Relaxed structures: Cmce LaOS(110) on Fm-3m SrO(100)

3 cells of LaOS(110) on 10 of SrO(100), with [1-10] along [011]; the film is strained by +2.5% and +0.7% in the plane and −1.5% along its normal. The learned potential PET-MAD placed the film on the substrate, for up to three pairs of terminations. DFT then relaxed up to 6 Å on each side of the interface, with the rest of the substrate held and the rest of the film rigid, and the same atoms of each slab alone.

The interface (42 La, 112 O, 42 S and 70 Sr atoms), relaxed in r2SCAN+rVV10:
266
Lattice="7.2816 0 0 0 18.2039 0 0 0 50.4" pbc="T T F"
Sr 0 0 7.575
Sr 3.64 0 7.575
O 1.819 1.816 7.646
O 5.46 1.816 7.646
Sr 0 3.641 7.575
Sr 3.64 3.641 7.575
O 1.819 5.457 7.646
O 5.46 5.457 7.646
Sr 0 7.282 7.575
Sr 3.64 7.282 7.575
O 1.819 9.098 7.646
O 5.46 9.098 7.646
Sr 0 10.922 7.575
Sr 3.64 10.922 7.575
O 1.819 12.738 7.646
O 5.46 12.738 7.646
Sr 0 14.563 7.575
Sr 3.64 14.563 7.575
O 1.819 16.379 7.646
O 5.46 16.379 7.646
O 3.639 0.001 10.127
O 7.28 0.001 10.127
Sr 1.821 1.822 10.125
Sr 5.462 1.822 10.125
O 3.639 3.642 10.127
O 7.28 3.642 10.127
Sr 1.821 5.463 10.125
Sr 5.462 5.463 10.125
O 3.639 7.283 10.127
O 7.28 7.283 10.127
Sr 1.821 9.104 10.125
Sr 5.462 9.104 10.125
O 3.639 10.924 10.127
O 7.28 10.924 10.127
Sr 1.821 12.744 10.125
Sr 5.462 12.744 10.125
O 3.639 14.565 10.127
O 7.28 14.565 10.127
Sr 1.821 16.385 10.125
Sr 5.462 16.385 10.125
Sr 0 0 12.707
Sr 3.641 0 12.707
O 1.82 1.82 12.707
O 5.461 1.82 12.707
Sr 0 3.641 12.707
Sr 3.641 3.641 12.707
O 1.82 5.461 12.707
O 5.461 5.461 12.707
Sr 0 7.282 12.707
Sr 3.641 7.282 12.707
O 1.82 9.102 12.707
O 5.461 9.102 12.707
Sr 0 10.922 12.707
Sr 3.641 10.922 12.707
O 1.82 12.743 12.707
O 5.461 12.743 12.707
Sr 0 14.563 12.707
Sr 3.641 14.563 12.707
O 1.82 16.384 12.707
O 5.461 16.384 12.707
O 0 0 15.281
O 3.641 0 15.281
Sr 1.82 1.82 15.281
Sr 5.461 1.82 15.281
O 0 3.641 15.281
O 3.641 3.641 15.281
Sr 1.82 5.461 15.281
Sr 5.461 5.461 15.281
O 0 7.282 15.281
O 3.641 7.282 15.281
Sr 1.82 9.102 15.281
Sr 5.461 9.102 15.281
O 0 10.922 15.281
O 3.641 10.922 15.281
Sr 1.82 12.743 15.281
Sr 5.461 12.743 15.281
O 0 14.563 15.281
O 3.641 14.563 15.281
Sr 1.82 16.384 15.281
Sr 5.461 16.384 15.281
Sr 0 0 17.856
Sr 3.641 0 17.856
O 1.82 1.82 17.856
O 5.461 1.82 17.856
Sr 0 3.641 17.856
Sr 3.641 3.641 17.856
O 1.82 5.461 17.856
O 5.461 5.461 17.856
Sr 0 7.282 17.856
Sr 3.641 7.282 17.856
O 1.82 9.102 17.856
O 5.461 9.102 17.856
Sr 0 10.922 17.856
Sr 3.641 10.922 17.856
O 1.82 12.743 17.856
O 5.461 12.743 17.856
Sr 0 14.563 17.856
Sr 3.641 14.563 17.856
O 1.82 16.384 17.856
O 5.461 16.384 17.856
Sr 5.431 1.78 20.346
O 3.603 7.289 20.335
Sr 5.429 12.793 20.33
Sr 1.862 1.795 20.419
O 0.006 3.666 20.432
O 3.64 3.666 20.445
Sr 1.861 9.087 20.421
Sr 5.421 9.05 20.449
O 0.007 10.896 20.402
O 3.634 10.885 20.434
Sr 1.85 12.781 20.422
O 3.621 14.593 20.42
O 0.015 18.187 20.413
O 3.631 18.178 20.441
Sr 1.865 5.481 20.459
Sr 5.424 5.515 20.465
O 0.045 7.286 20.484
O 0.011 14.574 20.488
Sr 1.859 16.375 20.482
Sr 5.416 16.374 20.509
O 5.451 1.833 22.75
O 5.389 12.726 22.69
Sr 7.186 3.546 22.837
Sr 7.19 11.03 22.802
Sr 7.279 0.072 22.873
O 1.825 1.875 22.885
Sr 3.726 3.56 22.946
Sr 3.725 10.987 22.915
O 1.847 12.688 22.869
O 5.471 5.417 22.964
Sr 0.064 7.341 22.975
O 5.507 9.132 22.977
Sr 7.209 14.439 23.012
O 5.486 16.359 23.067
O 1.802 5.321 23.296
O 1.76 9.283 23.345
Sr 3.712 14.425 23.335
O 1.769 16.366 23.299
Sr 3.784 0.132 23.376
Sr 3.94 7.294 23.93
S 6.559 12.638 25.431
La 1.708 4.522 25.479
La 1.736 10.205 25.504
S 6.542 6.566 25.576
La 1.655 16.413 25.591
S 6.62 0.43 25.653
O 3.38 3.022 26.032
O 3.336 11.665 26.046
O 3.404 14.975 25.989
O 3.288 17.883 26.002
O 3.329 5.876 26.091
O 3.447 8.845 26.085
S 7.266 2.168 26.619
S 0.066 14.082 26.74
S 0.051 8.069 26.818
La 5.08 10.357 26.941
La 5.026 16.442 26.93
La 5.03 4.354 26.956
La 2.974 1.335 27.674
La 3.009 13.353 27.684
La 2.982 7.367 27.883
S 0.621 11.166 28.135
S 0.608 5.065 28.182
S 0.537 17.214 28.183
O 4.616 2.809 28.736
O 4.602 5.846 28.733
O 4.62 11.886 28.676
O 4.632 14.931 28.728
O 4.56 17.985 28.662
O 4.645 8.875 28.781
S 1.334 3.54 29.427
S 1.322 9.647 29.406
S 1.339 15.693 29.396
La 6.277 1.307 29.575
La 6.314 7.373 29.624
La 6.302 13.443 29.594
La 4.163 4.35 30.551
La 4.163 10.418 30.551
La 4.163 16.486 30.551
S 1.907 0.542 30.739
S 1.907 6.61 30.739
S 1.907 12.678 30.739
O 5.863 2.817 31.428
O 5.83 5.848 31.377
O 5.863 8.885 31.428
O 5.83 11.915 31.377
O 5.863 14.953 31.428
O 5.83 17.983 31.377
S 2.5 2.066 32.06
S 2.5 8.133 32.06
S 2.5 14.201 32.06
La 0.247 4.32 32.251
La 0.247 10.388 32.251
La 0.247 16.456 32.251
La 5.386 1.306 33.212
La 5.386 7.374 33.212
La 5.386 13.442 33.212
S 3.071 5.101 33.421
S 3.071 11.169 33.421
S 3.071 17.237 33.421
O 7.051 5.853 34.038
O 7.051 11.921 34.038
O 7.051 17.989 34.038
O 7.086 2.812 34.094
O 7.086 8.88 34.094
O 7.086 14.948 34.094
S 3.784 3.575 34.707
S 3.784 9.643 34.707
S 3.784 15.711 34.707
La 1.472 1.295 34.916
La 1.472 7.363 34.916
La 1.472 13.431 34.916
La 6.61 4.35 35.878
La 6.61 10.418 35.878
La 6.61 16.486 35.878
S 4.354 0.542 36.066
S 4.354 6.61 36.066
S 4.354 12.678 36.066
O 0.995 5.848 36.703
O 0.995 11.915 36.703
O 0.995 17.983 36.703
O 1.029 2.817 36.754
O 1.029 8.885 36.754
O 1.029 14.953 36.754
S 4.947 2.066 37.387
S 4.947 8.133 37.387
S 4.947 14.201 37.387
La 2.695 4.32 37.578
La 2.695 10.388 37.578
La 2.695 16.456 37.578
La 0.561 1.286 38.535
La 0.561 7.354 38.535
La 0.561 13.421 38.535
S 5.558 5.129 38.694
S 5.558 11.197 38.694
S 5.558 17.265 38.694
O 2.209 5.838 39.348
O 2.209 11.906 39.348
O 2.209 17.974 39.348
O 2.239 2.805 39.42
O 2.239 8.873 39.42
O 2.239 14.941 39.42
S 6.275 3.639 40.007
S 6.275 9.707 40.007
S 6.275 15.775 40.007
La 3.921 1.298 40.3
La 3.921 7.366 40.3
La 3.921 13.434 40.3
La 1.831 4.307 41.178
La 1.831 10.375 41.178
La 1.831 16.443 41.178
S 6.886 0.653 41.498
S 6.886 6.721 41.498
S 6.886 12.789 41.498
O 3.64 2.952 41.935
O 3.565 5.712 41.885
O 3.64 9.02 41.935
O 3.565 11.78 41.885
O 3.64 15.088 41.935
O 3.565 17.848 41.885
La 5.136 4.347 42.556
La 5.136 10.415 42.556
La 5.136 16.483 42.556
S 0.028 2.215 42.864
S 0.028 8.283 42.864
S 0.028 14.351 42.864

The strained slab of Cmce LaOS(110) alone (42 La, 42 O and 42 S atoms), relaxed in r2SCAN+rVV10:
126
Lattice="7.2816 0 0 0 18.2039 0 0 0 30.72" pbc="T T F"
S 6.852 0.374 6.532
S 6.852 6.442 6.532
S 6.852 12.509 6.531
La 1.748 4.327 6.825
La 1.749 10.395 6.825
La 1.748 16.463 6.825
O 3.317 2.962 7.523
O 3.252 5.72 7.476
O 3.317 9.031 7.523
O 3.253 11.788 7.476
O 3.317 15.098 7.523
O 3.252 17.856 7.476
S 7.251 1.958 7.878
S 7.252 8.026 7.878
S 7.251 14.093 7.878
La 5.04 4.364 8.256
La 5.041 10.432 8.256
La 5.04 16.5 8.256
La 2.952 1.306 9.11
La 2.953 7.375 9.11
La 2.953 13.442 9.11
S 0.612 5.039 9.41
S 0.612 11.107 9.411
S 0.611 17.175 9.411
O 4.626 5.865 10.012
O 4.627 11.934 10.012
O 4.626 18.002 10.012
O 4.662 2.834 10.079
O 4.662 8.902 10.079
O 4.662 14.97 10.079
S 1.311 3.552 10.716
S 1.311 9.62 10.716
S 1.311 15.688 10.716
La 6.307 1.315 10.891
La 6.307 7.383 10.891
La 6.307 13.45 10.891
La 4.179 4.351 11.857
La 4.179 10.419 11.857
La 4.179 16.487 11.857
S 1.923 0.543 12.045
S 1.923 6.611 12.045
S 1.923 12.679 12.045
O 5.879 2.819 12.734
O 5.846 5.849 12.683
O 5.879 8.887 12.734
O 5.846 11.917 12.683
O 5.879 14.955 12.734
O 5.846 17.985 12.683
S 2.516 2.067 13.366
S 2.516 8.135 13.366
S 2.516 14.203 13.366
La 0.263 4.322 13.558
La 0.263 10.389 13.558
La 0.263 16.457 13.558
La 5.402 1.308 14.518
La 5.402 7.376 14.518
La 5.402 13.444 14.518
S 3.087 5.103 14.727
S 3.087 11.171 14.727
S 3.087 17.238 14.727
O 7.067 5.855 15.345
O 7.067 11.923 15.345
O 7.067 17.991 15.345
O 7.102 2.813 15.4
O 7.102 8.881 15.4
O 7.102 14.949 15.4
S 3.8 3.576 16.013
S 3.8 9.644 16.013
S 3.8 15.712 16.013
La 1.488 1.297 16.222
La 1.488 7.365 16.222
La 1.488 13.433 16.222
La 6.626 4.351 17.184
La 6.626 10.419 17.184
La 6.626 16.487 17.184
S 4.37 0.543 17.372
S 4.37 6.611 17.372
S 4.37 12.679 17.372
O 1.011 5.849 18.009
O 1.011 11.917 18.009
O 1.011 17.985 18.009
O 1.045 2.819 18.061
O 1.045 8.887 18.061
O 1.045 14.955 18.061
S 4.963 2.067 18.693
S 4.963 8.135 18.693
S 4.963 14.203 18.693
La 2.711 4.322 18.884
La 2.711 10.389 18.884
La 2.711 16.457 18.884
La 0.578 1.287 19.841
La 0.578 7.355 19.841
La 0.578 13.423 19.841
S 5.574 5.131 20.001
S 5.574 11.199 20.001
S 5.574 17.267 20.001
O 2.255 2.807 20.726
O 2.225 5.84 20.654
O 2.255 8.875 20.726
O 2.225 11.908 20.654
O 2.255 14.943 20.726
O 2.225 17.976 20.654
S 6.291 3.641 21.313
S 6.291 9.709 21.313
S 6.291 15.777 21.313
La 3.937 1.299 21.606
La 3.937 7.367 21.606
La 3.937 13.435 21.606
La 1.847 4.309 22.485
La 1.847 10.377 22.485
La 1.847 16.445 22.485
S 6.902 0.655 22.804
S 6.902 6.723 22.804
S 6.902 12.791 22.804
O 3.656 2.954 23.241
O 3.581 5.714 23.191
O 3.656 9.022 23.241
O 3.581 11.782 23.191
O 3.656 15.09 23.241
O 3.581 17.85 23.191
La 5.152 4.349 23.863
La 5.152 10.417 23.863
La 5.152 16.485 23.863
S 0.044 2.217 24.17
S 0.044 8.285 24.17
S 0.044 14.353 24.17
